Relaxed structures: Fd-3m ZnGa2O4(111) on R-3m Tl2O(0001)

2 cells of ZnGa2O4(111) on 6 of Tl2O(0001), with [1-10] along [10-10]; the film is strained by +3.4% and +3.4% in the plane and −2.1% along its normal. The learned potential PET-MAD placed the film on the substrate, for up to three pairs of terminations. DFT then relaxed up to 6 Å on each side of the interface, with the rest of the substrate held and the rest of the film rigid, and the same atoms of each slab alone.

The interface (32 Ga, 88 O, 48 Tl and 16 Zn atoms), relaxed in r2SCAN+rVV10:
184
Lattice="0 6.0838 0 -10.5375 0 0 0 0 56" pbc="T T F"
Tl -8.782 1.011 6.668
Tl -5.269 1.011 6.668
Tl -1.757 1.011 6.668
Tl -7.025 4.053 6.668
Tl -3.513 4.053 6.668
Tl 0 4.053 6.668
O -8.787 3.038 8.176
O -5.275 3.038 8.176
O -1.762 3.038 8.176
O -7.031 6.08 8.176
O -3.518 6.08 8.176
O -0.006 6.08 8.176
Tl -7.025 2.027 9.691
Tl -3.513 2.027 9.691
Tl 0 2.027 9.691
Tl -8.781 5.069 9.691
Tl -5.269 5.069 9.691
Tl -1.756 5.069 9.691
Tl -7.025 0 13.032
Tl -3.513 0 13.032
Tl 0 0 13.032
Tl -8.781 3.042 13.032
Tl -5.269 3.042 13.032
Tl -1.756 3.042 13.032
O -7.025 2.028 14.547
O -3.513 2.028 14.547
O 0 2.028 14.547
O -8.781 5.07 14.547
O -5.269 5.07 14.547
O -1.756 5.07 14.547
Tl -8.781 1.014 16.057
Tl -5.269 1.014 16.057
Tl -1.756 1.014 16.057
Tl -7.025 4.056 16.057
Tl -3.513 4.056 16.057
Tl 0 4.056 16.057
Tl -7.025 0 19.405
Tl -3.513 0 19.405
Tl 0 0 19.405
Tl -8.781 3.042 19.405
Tl -5.269 3.042 19.405
Tl -1.756 3.042 19.405
O -7.025 2.028 20.915
O -3.513 2.028 20.915
O 0 2.028 20.915
O -8.781 5.07 20.915
O -5.269 5.07 20.915
O -1.756 5.07 20.915
Tl -8.781 1.014 22.43
Tl -5.269 1.014 22.43
Tl -1.756 1.014 22.43
Tl -7.025 4.056 22.43
Tl -3.513 4.056 22.43
Tl 0 4.056 22.43
Tl -7.025 1.994 25.698
Tl -3.467 2.029 25.698
Tl -5.286 5.132 25.747
Tl -10.536 1.831 25.885
Tl -8.814 5.045 25.92
Tl -1.675 5.002 25.922
O -1.993 0.976 27.255
O -8.576 1.087 27.265
O -10.448 3.763 27.274
O -6.902 3.966 27.325
O -5.18 1.13 27.351
O -3.677 4.118 27.351
Tl -5.257 3.032 28.504
Tl -3.44 0.022 28.781
Tl -8.817 2.925 28.77
Tl -1.659 2.969 28.92
Tl -7.109 6.054 28.939
Tl -10.521 6.038 30.241
Ga -5.241 3.009 31.019
Zn -3.478 6.047 31.662
Zn -8.765 3.008 31.761
O -4.458 1.627 32.031
O -6.821 3.009 32.041
O -4.456 4.386 32.035
O -9.68 1.38 32.087
O -9.682 4.635 32.085
O -1.63 6.048 32.094
O -1.746 3.005 32.201
O -6.979 6.05 32.232
Ga -0.849 1.494 33.118
Ga -0.85 4.518 33.119
Ga -8.756 6.05 33.12
Ga -6.153 1.438 33.236
Ga -3.411 3.006 33.231
Ga -6.153 4.577 33.236
O -5.237 3.006 34.164
O -10.51 6.048 34.163
O -7.791 1.351 34.33
O -2.53 1.626 34.324
O -0.147 3.007 34.311
O -2.529 4.386 34.323
O -7.792 4.663 34.329
O -5.384 6.049 34.334
Zn -8.786 3.007 34.921
Zn -3.45 6.048 34.928
Ga -1.705 3.006 35.538
Ga -7.022 6.049 35.558
Zn -10.515 6.048 36.133
Zn -5.234 3.006 36.168
O -6.211 1.337 36.778
O -0.938 1.634 36.78
O -3.309 3.009 36.778
O -0.942 4.379 36.778
O -6.207 4.676 36.78
O -8.578 6.051 36.778
O -8.756 3.008 36.869
O -3.488 6.05 36.869
Ga -7.875 1.487 37.894
Ga -2.609 1.486 37.893
Ga -10.511 3.007 37.892
Ga -7.878 4.528 37.893
Ga -2.606 4.529 37.894
Ga -5.242 6.049 37.892
O -1.728 3.006 38.918
O -6.997 6.048 38.918
O -4.278 1.339 39.007
O -9.543 1.635 39.009
O -7.175 3.007 39.01
O -9.547 4.381 39.007
O -4.274 4.677 39.009
O -1.907 6.049 39.01
Zn -5.243 3.008 39.608
Zn -10.511 6.05 39.608
Ga -8.756 3.008 40.246
Ga -3.487 6.05 40.246
Zn -1.729 3.007 40.883
Zn -6.998 6.049 40.883
O -2.698 1.337 41.483
O -7.963 1.634 41.485
O -10.334 3.009 41.483
O -7.967 4.379 41.483
O -2.695 4.676 41.485
O -5.065 6.051 41.483
O -5.244 3.008 41.574
O -10.513 6.05 41.574
Ga -9.634 1.486 42.598
Ga -4.363 1.487 42.599
Ga -6.999 3.007 42.598
Ga -9.631 4.529 42.599
Ga -4.366 4.528 42.598
Ga -1.73 6.049 42.598
O -8.753 3.006 43.623
O -3.484 6.048 43.623
O -0.765 1.339 43.712
O -6.03 1.635 43.714
O -3.663 3.007 43.715
O -6.034 4.381 43.712
O -0.761 4.677 43.714
O -8.932 6.049 43.715
Zn -7.014 6.051 44.329
Zn -1.719 3.008 44.391
Ga -5.188 3.01 44.94
Ga -0.031 6.051 44.966
Zn -8.816 3.009 45.55
Zn -3.428 6.051 45.577
O -9.685 1.349 46.142
O -4.478 1.601 46.147
O -4.479 4.417 46.145
O -9.683 4.668 46.146
O -6.885 3.01 46.188
O -1.548 6.049 46.191
O -1.754 3.008 46.329
O -7.019 6.051 46.452
Ga -6.049 1.57 47.249
Ga -8.895 6.052 47.202
Ga -6.046 4.45 47.252
Ga -0.902 1.497 47.457
Ga -3.436 3.007 47.489
Ga -0.901 4.521 47.456
O -5.257 3.008 48.256
O -0.086 3.009 48.34
O -10.465 6.051 48.27
O -2.578 1.581 48.392
O -2.575 4.431 48.392
O -7.764 1.422 48.614
O -7.763 4.599 48.617
O -5.362 6.048 48.559
Zn -3.383 6.048 48.645
Zn -8.851 3.012 48.663
Ga -6.994 6.053 49.313

The strained slab of Fd-3m ZnGa2O4(111) alone (32 Ga, 64 O and 16 Zn atoms), relaxed in r2SCAN+rVV10:
112
Lattice="0 6.0838 0 -10.5375 0 0 0 0 32" pbc="T T F"
Ga -3.462 0.077 6.931
Zn -7.075 0.076 7.633
O -2.696 1.529 7.629
Zn -1.623 3.118 7.591
O -2.696 4.708 7.629
O -5.096 0.076 7.69
O -7.892 1.689 7.868
O -10.388 3.118 7.913
O -7.892 4.547 7.867
O -0.004 0.076 7.973
O -5.213 3.118 7.988
Ga -9.574 1.606 8.8
Ga -7.034 3.118 8.772
Ga -9.574 4.63 8.8
Ga -4.42 1.679 9
Ga -4.42 4.557 9
Ga -1.571 0.076 9.052
O -3.446 0.076 9.803
O -8.718 3.119 9.923
O -8.923 0.076 10.061
O -0.777 1.459 10.103
O -5.99 1.713 10.102
O -3.582 3.119 10.057
O -5.991 4.524 10.101
O -0.778 4.778 10.104
Zn -7.041 0.076 10.676
Zn -1.651 3.118 10.7
Ga -10.438 0.076 11.29
Ga -5.278 3.119 11.314
Zn -3.452 0.077 11.926
Zn -8.746 3.119 11.865
O -1.534 0.079 12.534
O -9.704 1.449 12.534
O -4.432 1.746 12.536
O -6.803 3.121 12.534
O -4.436 4.491 12.534
O -9.701 4.788 12.536
O -6.981 0.078 12.625
O -1.713 3.12 12.625
Ga -8.736 0.077 13.649
Ga -6.103 1.598 13.649
Ga -3.467 3.119 13.649
Ga -0.834 4.64 13.649
Ga -0.831 1.599 13.65
Ga -6.1 4.641 13.65
O -10.49 0.077 14.674
O -5.222 3.119 14.674
O -5.4 0.077 14.766
O -7.771 1.451 14.763
O -2.499 1.748 14.765
O -0.132 3.119 14.766
O -2.503 4.493 14.763
O -7.768 4.79 14.765
Zn -3.468 0.078 15.364
Zn -8.736 3.12 15.364
Ga -6.981 0.078 16.002
Ga -1.712 3.12 16.002
Zn -10.491 0.077 16.639
Zn -5.222 3.119 16.639
O -8.559 0.079 17.239
O -6.192 1.449 17.24
O -0.919 1.746 17.241
O -3.29 3.121 17.239
O -0.923 4.491 17.24
O -6.188 4.788 17.241
O -3.469 0.078 17.33
O -8.738 3.12 17.33
Ga -5.223 0.077 18.354
Ga -7.856 1.599 18.355
Ga -2.591 1.598 18.354
Ga -10.492 3.119 18.354
Ga -7.859 4.64 18.354
Ga -2.588 4.641 18.355
O -6.978 0.077 19.379
O -1.709 3.119 19.379
O -1.888 0.077 19.471
O -4.259 1.451 19.468
O -9.524 1.748 19.47
O -7.157 3.119 19.471
O -9.528 4.493 19.468
O -4.255 4.79 19.47
Zn -10.481 0.079 20.147
Zn -5.239 3.121 20.085
Ga -3.412 0.08 20.696
Ga -8.793 3.122 20.722
Zn -7.041 0.079 21.306
Zn -1.653 3.121 21.333
O -5.11 0.08 21.944
O -2.704 1.487 21.901
O -7.908 1.739 21.902
O -10.31 3.12 21.947
O -7.91 4.503 21.898
O -2.703 4.756 21.902
O -10.517 0.078 22.085
O -5.244 3.122 22.208
Ga -4.271 1.52 23.008
Ga -7.12 3.123 22.958
Ga -4.274 4.724 23.006
Ga -1.661 0.078 23.246
Ga -9.664 1.591 23.212
Ga -9.665 4.651 23.213
O -3.482 0.079 24.012
O -8.69 3.122 24.026
O -8.848 0.08 24.096
O -0.799 1.502 24.148
O -0.803 4.735 24.148
O -3.587 3.118 24.315
Zn -7.076 0.082 24.419
O -5.988 1.669 24.373
Zn -1.608 3.118 24.401
O -5.989 4.576 24.37
Ga -5.219 3.124 25.069

The interface (32 Ga, 88 O, 48 Tl and 16 Zn atoms), relaxed in r2SCAN+rVV10:
184
Lattice="0 6.0838 0 -10.5375 0 0 0 0 56" pbc="T T F"
Tl -8.78 1.016 6.632
Tl -5.268 1.016 6.632
Tl -1.755 1.016 6.632
Tl -7.024 4.058 6.632
Tl -3.511 4.058 6.632
Tl 0.001 4.058 6.632
O -7.03 0.001 8.138
O -3.517 0.001 8.138
O -0.005 0.001 8.138
O -8.786 3.043 8.138
O -5.273 3.043 8.138
O -1.761 3.043 8.138
Tl -10.536 2.032 9.655
Tl -7.024 2.032 9.655
Tl -3.511 2.032 9.655
Tl -8.78 5.074 9.655
Tl -5.268 5.074 9.655
Tl -1.755 5.074 9.655
Tl -8.781 1.014 13.088
Tl -5.269 1.014 13.088
Tl -1.756 1.014 13.088
Tl -7.025 4.056 13.088
Tl -3.513 4.056 13.088
Tl 0 4.056 13.088
O -7.025 0 14.597
O -3.513 0 14.597
O 0 0 14.597
O -8.781 3.042 14.597
O -5.269 3.042 14.597
O -1.756 3.042 14.597
Tl -7.025 2.028 16.112
Tl -3.513 2.028 16.112
Tl 0 2.028 16.112
Tl -8.781 5.07 16.112
Tl -5.269 5.07 16.112
Tl -1.756 5.07 16.112
Tl -7.025 0 19.449
Tl -3.513 0 19.449
Tl 0 0 19.449
Tl -8.781 3.042 19.449
Tl -5.269 3.042 19.449
Tl -1.756 3.042 19.449
O -7.025 2.028 20.964
O -3.513 2.028 20.964
O 0 2.028 20.964
O -8.781 5.07 20.964
O -5.269 5.07 20.964
O -1.756 5.07 20.964
Tl -8.781 1.014 22.473
Tl -5.269 1.014 22.473
Tl -1.756 1.014 22.473
Tl -7.025 4.056 22.473
Tl -3.513 4.056 22.473
Tl 0 4.056 22.473
Tl -5.26 5.089 25.747
Tl -1.7 5.126 25.742
Tl -3.519 2.146 25.791
Tl -8.768 4.934 25.939
Tl -10.445 2.016 25.973
Tl -7.049 2.064 25.976
O -8.682 0.782 27.334
O -0.223 4.078 27.297
O -6.808 4.192 27.324
O -5.134 0.983 27.364
O -1.907 1.141 27.396
O -3.413 4.236 27.398
Tl -3.489 0.054 28.547
Tl -1.672 3.13 28.825
Tl -7.044 6.033 28.821
Tl -5.338 3.074 28.991
Tl -10.43 6.078 28.972
Tl -8.75 3.089 30.284
Ga -3.468 0.07 31.061
Zn -1.706 3.109 31.702
Zn -6.992 0.068 31.799
O -5.048 0.072 32.083
O -2.684 1.447 32.075
O -7.909 1.695 32.127
O -10.396 3.11 32.135
O -7.908 4.525 32.128
O -2.683 4.773 32.074
O -10.51 0.069 32.241
O -5.206 3.115 32.272
Ga -9.616 1.582 33.162
Ga -6.983 3.113 33.161
Ga -9.614 4.641 33.158
Ga -1.638 0.07 33.272
Ga -4.38 1.641 33.277
Ga -4.38 4.585 33.278
O -3.465 0.07 34.205
O -8.736 3.111 34.205
O -8.912 0.07 34.351
O -0.757 1.45 34.366
O -6.018 1.727 34.37
O -3.612 3.112 34.375
O -6.018 4.499 34.37
O -0.756 4.774 34.365
Zn -7.013 0.071 34.962
Zn -1.677 3.112 34.97
Ga -10.469 0.07 35.579
Ga -5.249 3.113 35.599
Zn -3.461 0.071 36.209
Zn -8.742 3.113 36.174
O -1.536 0.073 36.819
O -9.706 1.443 36.82
O -4.434 1.74 36.822
O -6.805 3.115 36.819
O -4.438 4.485 36.82
O -9.703 4.782 36.822
O -6.984 0.072 36.91
O -1.715 3.114 36.91
Ga -8.738 0.071 37.934
Ga -6.105 1.592 37.934
Ga -0.833 1.593 37.936
Ga -3.469 3.113 37.934
Ga -6.102 4.635 37.936
Ga -0.836 4.634 37.934
O -10.492 0.07 38.959
O -7.774 1.445 39.048
O -2.501 1.741 39.05
O -5.224 3.112 38.959
O -2.505 4.487 39.048
O -7.77 4.783 39.05
O -5.402 0.071 39.051
O -0.134 3.113 39.051
Zn -3.47 0.072 39.649
Zn -8.738 3.114 39.649
Ga -6.983 0.072 40.287
Ga -1.714 3.114 40.287
Zn -10.493 0.071 40.924
Zn -5.224 3.113 40.924
O -8.561 0.073 41.524
O -6.194 1.443 41.525
O -0.921 1.74 41.527
O -3.292 3.115 41.524
O -0.925 4.485 41.525
O -6.19 4.782 41.527
O -3.471 0.072 41.615
O -8.74 3.114 41.615
Ga -5.226 0.071 42.639
Ga -7.858 1.593 42.641
Ga -2.593 1.592 42.64
Ga -10.494 3.113 42.639
Ga -7.861 4.634 42.64
Ga -2.59 4.635 42.641
O -6.98 0.07 43.664
O -1.711 3.112 43.664
O -1.89 0.071 43.757
O -4.261 1.445 43.753
O -9.526 1.741 43.755
O -7.159 3.113 43.757
O -9.53 4.487 43.753
O -4.257 4.783 43.755
Zn -10.483 0.072 44.432
Zn -5.241 3.115 44.37
Ga -3.414 0.074 44.981
Ga -8.796 3.115 45.007
Zn -7.043 0.073 45.592
Zn -1.655 3.115 45.618
O -5.112 0.074 46.229
O -2.706 1.481 46.186
O -7.91 1.732 46.187
O -10.312 3.114 46.232
O -7.912 4.497 46.184
O -2.705 4.749 46.188
O -10.519 0.072 46.37
O -5.246 3.115 46.493
Ga -7.122 3.116 47.243
Ga -4.273 1.514 47.293
Ga -4.276 4.718 47.291
Ga -1.663 0.072 47.531
Ga -9.666 1.585 47.498
Ga -9.667 4.645 47.499
O -3.484 0.072 48.297
O -8.692 3.116 48.311
O -8.851 0.073 48.382
O -0.802 1.495 48.434
O -0.805 4.729 48.433
O -3.589 3.112 48.601
Zn -7.078 0.076 48.704
O -5.99 1.663 48.659
Zn -1.61 3.112 48.686
O -5.991 4.57 48.656
Ga -5.221 3.117 49.354
